Relaxed structures: F-43m SiC(110) on F-43m CdSe(110)

2 cells of SiC(110) on 1 of CdSe(110), with [001] along [1-10]; the film is strained by −0.7% and −0.7% in the plane and +0.3% along its normal. The learned potential PET-MAD placed the film on the substrate, for up to three pairs of terminations. DFT then relaxed up to 6 Å on each side of the interface, with the rest of the substrate held and the rest of the film rigid, and the same atoms of each slab alone.

The strained slab of F-43m SiC(110) alone (24 C and 24 Si atoms), relaxed in r2SCAN+rVV10:
48
Lattice="4.3211 0 0 0 6.1109 0 0 0 30.24" pbc="T T F"
C 0.537 0.014 6.628
C 0.537 3.07 6.628
Si 1.393 1.542 6.868
Si 1.393 4.597 6.868
Si 3.765 0.014 8.12
Si 3.765 3.07 8.12
C 2.703 1.542 8.162
C 2.702 4.597 8.162
C 0.508 0.014 9.712
Si 1.595 1.541 9.732
C 0.508 3.069 9.713
Si 1.595 4.597 9.732
Si 3.767 0.014 11.258
C 2.681 1.542 11.262
Si 3.767 3.069 11.258
C 2.681 4.597 11.262
C 0.517 0.014 12.806
Si 1.602 1.542 12.806
C 0.517 3.07 12.806
Si 1.602 4.598 12.806
Si 3.762 0.014 14.349
C 2.678 1.542 14.349
Si 3.762 3.07 14.349
C 2.678 4.597 14.349
C 0.517 0.014 15.892
Si 1.602 1.542 15.892
C 0.517 3.07 15.892
Si 1.602 4.598 15.892
Si 3.762 0.014 17.435
C 2.678 1.542 17.435
Si 3.762 3.07 17.435
C 2.678 4.597 17.435
C 0.521 0.016 18.972
Si 1.605 1.543 18.977
C 0.521 3.071 18.972
Si 1.605 4.599 18.977
Si 3.759 0.015 20.494
C 2.674 1.543 20.522
Si 3.759 3.07 20.494
C 2.674 4.598 20.522
C 0.542 0.014 22.064
Si 1.603 1.541 22.104
C 0.542 3.069 22.064
Si 1.603 4.596 22.104
Si 3.539 0.014 23.346
Si 3.539 3.069 23.346
C 2.709 1.54 23.589
C 2.709 4.595 23.589
